Relaxed surfaces of GeZn2Se4 (I-4)

Miller indices refer to the conventional cell with roughly a = 5.5 Å, c = 11.0 Å. A slab's termination, or an adsorbate's site, needn't be the most stable one. Unless it was free, the lattice is the bulk crystal's, which may come from another functional.

A (100) slab (4 Ge, 16 Se and 8 Zn atoms), relaxed in r2SCAN+rVV10:
28
Lattice="5.4515 0 0 0 11.024 0 0 0 25.1289" pbc="T T F"
Se 1.327 4.265 6.714
Se 4.085 1.268 6.991
Zn 2.701 3.004 8.076
Zn 0.375 5.081 8.617
Ge 5.082 0.409 8.785
Se 4.024 9.535 9.667
Se 1.372 1.45 9.822
Se 1.524 6.951 9.767
Se 4.08 4.01 9.926
Ge 2.775 5.516 11.19
Zn 0.021 8.243 11.205
Zn 2.672 10.953 11.254
Se 1.324 4.03 12.379
Se 4.205 1.435 12.478
Se 3.972 6.947 12.65
Se 1.402 9.542 12.75
Ge 5.402 0.004 13.939
Zn 2.705 2.731 13.924
Zn 0.054 5.441 13.875
Se 4.097 9.522 15.203
Se 1.354 6.962 15.307
Se 1.202 1.439 15.362
Se 4.154 4.023 15.462
Ge 3.095 5.921 16.344
Zn 2.351 10.593 16.512
Zn 0.025 8.516 17.053
Se 4.093 6.78 18.138
Se 1.399 9.777 18.415

A (100) slab (6 Ge, 24 Se and 12 Zn atoms), relaxed in r2SCAN+rVV10 with the first 18 atoms held:
42
Lattice="5.4515 0 0 0 11.024 0 0 0 30.5804" pbc="T T F"
Se 1.301 4.054 12.421
Se 4.232 1.458 12.503
Se 3.946 6.97 12.626
Se 1.424 9.566 12.707
Ge 0 0 13.927
Zn 2.726 2.756 13.927
Zn 0 5.512 13.927
Se 4.027 9.566 15.147
Se 1.506 6.97 15.229
Se 1.22 1.458 15.352
Se 4.15 4.054 15.433
Zn 2.726 0 16.653
Ge 2.726 5.512 16.653
Zn 0 8.268 16.653
Se 1.301 4.054 17.873
Se 4.232 1.458 17.954
Se 3.946 6.97 18.078
Se 1.424 9.566 18.159
Se 1.324 4.281 6.716
Se 4.08 1.288 6.988
Zn 2.701 3.027 8.085
Zn 0.354 5.082 8.617
Ge 5.094 0.433 8.774
Se 4.029 9.562 9.657
Se 1.365 1.494 9.83
Se 1.515 6.951 9.76
Se 4.071 4.01 9.944
Ge 2.745 5.511 11.197
Zn 0.012 8.249 11.189
Zn 2.701 11.004 11.233
Zn 0.024 5.492 19.347
Ge 5.432 -0.001 19.383
Zn 2.714 2.737 19.391
Se 4.106 9.522 20.636
Se 1.211 1.439 20.821
Se 1.361 7.006 20.75
Se 4.148 4.05 20.923
Ge 3.083 5.945 21.806
Zn 2.372 10.594 21.964
Zn 0.025 8.539 22.496
Se 4.097 6.8 23.592
Se 1.402 9.793 23.864
